Relaxed surfaces of MgGa2SnAs4 (I-42m)

Miller indices refer to the conventional cell with roughly a = 5.9 Å, c = 11.5 Å. A slab's termination, or an adsorbate's site, needn't be the most stable one. Unless it was free, the lattice is the bulk crystal's, which may come from another functional.

A (110) slab (12 As, 6 Ga, 3 Mg and 3 Sn atoms), relaxed in r2SCAN with the first 8 atoms held:
24
Lattice="7.19 0 0 -2.4424 6.7624 0 0 0 24.671" pbc="T T F"
Ga 3.595 0 11.314
As 5.907 0.901 11.291
Ga -1.221 3.381 11.314
As 1.09 4.282 11.337
Sn 0 0 13.38
As 2.483 0.808 13.38
Mg 2.374 3.381 13.38
As 4.831 4.152 13.38
As 5.949 0.871 6.788
As 1.188 4.214 7.019
Ga -0.965 3.097 7.669
Ga 1.507 6.619 7.669
Mg 7.065 0.088 9.054
Sn 2.38 3.377 9.217
As 2.38 0.761 9.293
As 4.841 4.265 9.293
Ga 3.57 0.034 15.484
As 5.9 0.905 15.474
Ga 5.929 3.393 15.484
As 1.069 4.297 15.489
Sn 2.721 3.137 17.098
Mg -2.142 6.552 17.146
As 2.654 0.671 17.684
As 5.018 4.039 17.684

A (102) slab (20 As, 10 Ga, 5 Mg and 5 Sn atoms), relaxed in r2SCAN:
40
Lattice="5.8425 0 0 0 16.5847 0 0 0 22.7716" pbc="T T F"
As 4.24 12.378 6.887
As 4.382 4.03 6.974
As 4.615 8.5 7.03
As 4.512 0.068 7.174
Mg 3.266 6.341 7.486
Ga 3.225 10.311 7.734
Ga 3.214 2.074 7.767
Sn 3.171 14.509 7.754
Mg 5.669 12.448 9.148
Sn 5.729 4.21 9.193
Ga 5.659 8.303 9.235
As 1.303 10.316 9.24
As 1.336 2.017 9.285
As 1.376 6.359 9.251
Ga 5.749 0.004 9.359
As 1.306 14.566 9.515
Ga 2.827 6.294 11.263
Mg 2.84 2.118 11.386
As 4.286 4.268 11.404
As 4.328 8.266 11.358
Sn 2.802 10.41 11.386
As 4.328 12.554 11.414
As 4.286 16.553 11.367
Ga 2.827 14.526 11.508
As 1.306 6.254 13.256
Ga 5.749 4.232 13.413
As 1.336 2.219 13.486
As 1.303 10.505 13.532
Ga 5.659 12.517 13.537
As 1.376 14.461 13.521
Sn 5.729 0.026 13.579
Mg 5.669 8.372 13.624
Ga 3.214 2.162 15.005
Sn 3.171 6.311 15.017
Ga 3.225 10.509 15.037
Mg 3.266 14.479 15.285
As 4.512 4.168 15.597
As 4.615 12.32 15.742
As 4.382 0.206 15.798
As 4.24 8.442 15.884

A (103) slab (32 As, 16 Ga, 8 Mg and 8 Sn atoms), relaxed in r2SCAN:
64
Lattice="5.8425 0 0 0 21.1123 0 0 0 27.3478" pbc="T T F"
As 1.656 5.42 7.389
Sn 0.812 2.972 7.804
As 1.638 9.329 8.087
As 3.615 15.192 8.091
As 4.208 19.546 8.081
Ga 0.421 7.249 8.436
Mg 2.922 0.628 8.743
Ga 2.979 17.508 8.652
Mg 0.544 11.469 9.016
As 4.36 2.86 9.085
As 1.761 13.851 9.25
Ga 2.993 4.917 9.429
Ga 5.591 15.319 9.76
As 4.406 6.895 9.948
As 1.069 17.381 10.102
Sn 2.987 9.089 10.305
Sn 5.539 19.571 10.341
As 1.335 0.477 10.795
As 4.473 11.219 10.834
Ga 5.751 2.469 11.135
Ga 2.889 13.128 11.348
As 1.423 4.482 11.354
As 4.312 15.041 11.827
Mg 0.078 6.593 12.03
Mg 2.719 17.076 12.117
As 1.537 8.689 12.489
As 4.18 19.171 12.55
Ga 2.735 0.035 12.825
Ga 0.004 10.611 12.851
As 4.284 2.001 13.067
As 1.461 12.566 13.278
Sn 2.907 4.169 13.47
Sn 5.829 14.658 13.878
As 4.383 6.262 14.07
As 1.363 16.826 14.281
Ga 2.925 8.216 14.497
Ga 5.656 18.792 14.523
As 1.258 20.769 14.797
As 4.458 10.138 14.859
Mg 5.64 1.751 15.231
Mg 3 12.234 15.318
As 1.391 3.786 15.521
Ga 5.81 5.699 16
As 4.344 14.346 15.994
Ga 2.83 16.358 16.213
As 1.551 7.608 16.514
As 4.256 18.351 16.553
Sn 0.066 9.738 17.043
Sn 2.618 20.369 17.006
As 3.99 1.446 17.246
As 1.485 11.932 17.4
Ga 2.669 3.508 17.588
Ga 0.072 13.91 17.919
As 4.682 4.976 18.098
Mg 3.465 7.358 18.332
As 1.439 15.967 18.263
Mg 0 18.199 18.605
Ga 0.058 1.32 18.695
Ga 3.342 11.578 18.912
As 0.693 3.635 19.256
As 4.559 9.499 19.261
As 1.286 20.394 19.267
Sn 3.733 15.855 19.544
As 4.577 13.408 19.958

A (001) slab (12 As, 6 Ga, 3 Mg and 3 Sn atoms), relaxed in r2SCAN:
24
Lattice="5.8425 0 0 0 5.8425 0 0 0 31.9738" pbc="T T F"
As 1.663 1.359 8.418
Ga 0 2.921 8.374
As 4.179 4.484 8.418
Mg 0 0 9.998
Sn 2.921 2.921 10.159
As 4.425 1.415 11.67
As 1.418 4.428 11.67
Ga 2.921 0 13.047
Ga 0 2.921 13.043
As 1.48 1.48 14.419
As 4.363 4.362 14.419
Sn 0 0 15.987
Mg 2.921 2.921 15.987
As 4.363 1.48 17.554
As 1.48 4.362 17.554
Ga 2.921 0 18.927
Ga 0 2.921 18.931
As 1.418 1.415 20.303
As 4.425 4.428 20.303
Sn 2.921 2.921 21.815
Mg 0 0 21.975
As 4.179 1.359 23.556
Ga 0 2.921 23.599
As 1.663 4.484 23.556
